Relaxed structures from a DFT study of a single Rh adatom at an A step (with a square microfacet), with Mg in every second site of its edge, of Rh(111)

They can include metastable forms and reference structures, such as a clean host or a free molecule. Learned potentials proposed many of the starting structures, and made any amorphous part.

A clean slab (Mg2Rh78, net moment 1.7 μB), relaxed in r2SCAN+rVV10 with the first 40 atoms held:
80
Lattice="10.7147 0 0 0 11.0444 0 0 0 24.2" pbc="T T F"
Rh 0 1.299 2
Rh 2.679 1.299 2
Rh 5.357 1.299 2
Rh 8.036 1.299 2
Rh 1.339 10.07 2.459
Rh 4.018 10.07 2.459
Rh 6.697 10.07 2.459
Rh 9.375 10.07 2.459
Rh 0 7.796 2.919
Rh 2.679 7.796 2.919
Rh 5.357 7.796 2.919
Rh 8.036 7.796 2.919
Rh 1.339 5.522 3.378
Rh 4.018 5.522 3.378
Rh 6.697 5.522 3.378
Rh 9.375 5.522 3.378
Rh 0 3.248 3.837
Rh 2.679 3.248 3.837
Rh 5.357 3.248 3.837
Rh 8.036 3.248 3.837
Rh 1.339 0.974 4.297
Rh 4.018 0.974 4.297
Rh 6.697 0.974 4.297
Rh 9.375 0.974 4.297
Rh 0 9.745 4.756
Rh 2.679 9.745 4.756
Rh 5.357 9.745 4.756
Rh 8.036 9.745 4.756
Rh 1.339 7.471 5.216
Rh 4.018 7.471 5.216
Rh 6.697 7.471 5.216
Rh 9.375 7.471 5.216
Rh 0 5.197 5.675
Rh 2.679 5.197 5.675
Rh 5.357 5.197 5.675
Rh 8.036 5.197 5.675
Rh 1.339 2.924 6.134
Rh 4.018 2.924 6.134
Rh 6.697 2.924 6.134
Rh 9.375 2.924 6.134
Rh 0.001 0.656 6.589
Rh 2.678 0.656 6.589
Rh 5.358 0.656 6.589
Rh 8.035 0.656 6.589
Rh 1.339 9.439 7.027
Rh 4.018 9.424 7.016
Rh 6.697 9.439 7.027
Rh 9.375 9.424 7.016
Rh -0.001 7.165 7.489
Rh 2.68 7.165 7.489
Rh 5.356 7.165 7.489
Rh 8.037 7.165 7.489
Rh 1.339 4.887 7.925
Rh 4.018 4.881 7.931
Rh 6.697 4.887 7.925
Rh 9.375 4.881 7.931
Rh 2.682 2.598 8.401
Rh 5.354 2.598 8.401
Rh 8.04 2.598 8.401
Rh 10.711 2.598 8.401
Rh 1.339 0.33 8.938
Rh 4.018 0.31 8.879
Rh 6.697 0.33 8.938
Rh 9.375 0.31 8.879
Rh 0.005 9.109 9.289
Rh 2.674 9.109 9.289
Rh 5.363 9.109 9.289
Rh 8.031 9.109 9.289
Rh 1.339 6.842 9.755
Rh 4.018 6.829 9.755
Rh 6.697 6.842 9.755
Rh 9.375 6.829 9.755
Rh 0.011 4.597 10.184
Rh 2.667 4.597 10.184
Rh 5.369 4.597 10.184
Rh 8.025 4.597 10.184
Rh 1.339 2.344 10.617
Rh 6.697 2.344 10.617
Mg 4.018 2.24 10.821
Mg 9.375 2.24 10.821

A clean slab (Mg2Rh78), relaxed in PBEsol with the first 40 atoms held:
80
Lattice="10.692 0 0 0 11.0211 0 0 0 24.1489" pbc="T T F"
Rh 0 1.297 1.996
Rh 2.673 1.297 1.996
Rh 5.346 1.297 1.996
Rh 8.019 1.297 1.996
Rh 1.337 10.049 2.454
Rh 4.01 10.049 2.454
Rh 6.683 10.049 2.454
Rh 9.355 10.049 2.454
Rh 0 7.78 2.913
Rh 2.673 7.78 2.913
Rh 5.346 7.78 2.913
Rh 8.019 7.78 2.913
Rh 1.337 5.511 3.371
Rh 4.01 5.511 3.371
Rh 6.683 5.511 3.371
Rh 9.355 5.511 3.371
Rh 0 3.241 3.829
Rh 2.673 3.241 3.829
Rh 5.346 3.241 3.829
Rh 8.019 3.241 3.829
Rh 1.337 0.972 4.288
Rh 4.01 0.972 4.288
Rh 6.683 0.972 4.288
Rh 9.355 0.972 4.288
Rh 0 9.725 4.746
Rh 2.673 9.725 4.746
Rh 5.346 9.725 4.746
Rh 8.019 9.725 4.746
Rh 1.337 7.455 5.205
Rh 4.01 7.455 5.205
Rh 6.683 7.455 5.205
Rh 9.355 7.455 5.205
Rh 0 5.186 5.663
Rh 2.673 5.186 5.663
Rh 5.346 5.186 5.663
Rh 8.019 5.186 5.663
Rh 1.337 2.917 6.122
Rh 4.01 2.917 6.122
Rh 6.683 2.917 6.122
Rh 9.355 2.917 6.122
Rh 0.002 0.655 6.568
Rh 2.671 0.655 6.568
Rh 5.348 0.655 6.568
Rh 8.017 0.655 6.568
Rh 1.337 9.421 7.004
Rh 4.01 9.407 6.994
Rh 6.683 9.421 7.004
Rh 9.355 9.407 6.994
Rh -0.001 7.151 7.465
Rh 2.674 7.151 7.465
Rh 5.345 7.151 7.465
Rh 8.02 7.151 7.465
Rh 1.337 4.876 7.901
Rh 4.01 4.871 7.91
Rh 6.683 4.876 7.901
Rh 9.355 4.871 7.91
Rh 2.676 2.59 8.38
Rh 5.343 2.59 8.38
Rh 8.023 2.59 8.38
Rh 10.689 2.59 8.38
Rh 4.01 0.304 8.849
Rh 9.355 0.304 8.849
Rh 1.337 0.332 8.917
Rh 6.683 0.332 8.917
Rh 0.006 9.087 9.257
Rh 2.667 9.087 9.257
Rh 5.352 9.087 9.257
Rh 8.013 9.087 9.257
Rh 1.337 6.832 9.717
Rh 4.01 6.81 9.722
Rh 6.683 6.832 9.717
Rh 9.355 6.81 9.722
Rh 0.012 4.596 10.149
Rh 2.661 4.596 10.149
Rh 5.358 4.596 10.149
Rh 8.007 4.596 10.149
Rh 1.337 2.36 10.577
Rh 6.683 2.36 10.577
Mg 4.01 2.239 10.805
Mg 9.355 2.239 10.805

A clean slab (Mg2Rh78), relaxed in RPBE with the first 40 atoms held:
80
Lattice="10.9002 0 0 0 11.2357 0 0 0 24.6191" pbc="T T F"
Rh 0 1.322 2.035
Rh 2.725 1.322 2.035
Rh 5.45 1.322 2.035
Rh 8.175 1.322 2.035
Rh 1.363 10.244 2.502
Rh 4.088 10.244 2.502
Rh 6.813 10.244 2.502
Rh 9.538 10.244 2.502
Rh 0 7.931 2.969
Rh 2.725 7.931 2.969
Rh 5.45 7.931 2.969
Rh 8.175 7.931 2.969
Rh 1.363 5.618 3.437
Rh 4.088 5.618 3.437
Rh 6.813 5.618 3.437
Rh 9.538 5.618 3.437
Rh 0 3.305 3.904
Rh 2.725 3.305 3.904
Rh 5.45 3.305 3.904
Rh 8.175 3.305 3.904
Rh 1.363 0.991 4.371
Rh 4.088 0.991 4.371
Rh 6.813 0.991 4.371
Rh 9.538 0.991 4.371
Rh 0 9.914 4.839
Rh 2.725 9.914 4.839
Rh 5.45 9.914 4.839
Rh 8.175 9.914 4.839
Rh 1.363 7.601 5.306
Rh 4.088 7.601 5.306
Rh 6.813 7.601 5.306
Rh 9.538 7.601 5.306
Rh 0 5.287 5.773
Rh 2.725 5.287 5.773
Rh 5.45 5.287 5.773
Rh 8.175 5.287 5.773
Rh 1.363 2.974 6.241
Rh 4.088 2.974 6.241
Rh 6.813 2.974 6.241
Rh 9.538 2.974 6.241
Rh 0.002 0.668 6.691
Rh 2.723 0.668 6.691
Rh 5.452 0.668 6.691
Rh 8.174 0.668 6.691
Rh 1.363 9.605 7.136
Rh 4.088 9.589 7.123
Rh 6.813 9.605 7.136
Rh 9.538 9.589 7.123
Rh -0.001 7.29 7.607
Rh 2.726 7.29 7.607
Rh 5.449 7.29 7.607
Rh 8.176 7.29 7.607
Rh 1.363 4.971 8.051
Rh 4.088 4.964 8.062
Rh 6.813 4.971 8.051
Rh 9.538 4.964 8.062
Rh 0 2.639 8.54
Rh 2.725 2.639 8.54
Rh 5.45 2.639 8.54
Rh 8.176 2.639 8.54
Rh 4.088 0.308 9.02
Rh 9.538 0.308 9.02
Rh 1.363 0.337 9.088
Rh 6.813 0.337 9.088
Rh 0.006 9.264 9.433
Rh 2.719 9.264 9.433
Rh 5.456 9.264 9.433
Rh 8.169 9.264 9.433
Rh 4.088 6.939 9.91
Rh 9.538 6.939 9.91
Rh 1.363 6.969 9.905
Rh 6.813 6.969 9.905
Rh 0.015 4.687 10.348
Rh 2.711 4.687 10.348
Rh 5.465 4.687 10.348
Rh 8.161 4.687 10.348
Rh 1.363 2.397 10.797
Rh 6.813 2.397 10.797
Mg 4.088 2.298 10.979
Mg 9.538 2.298 10.979
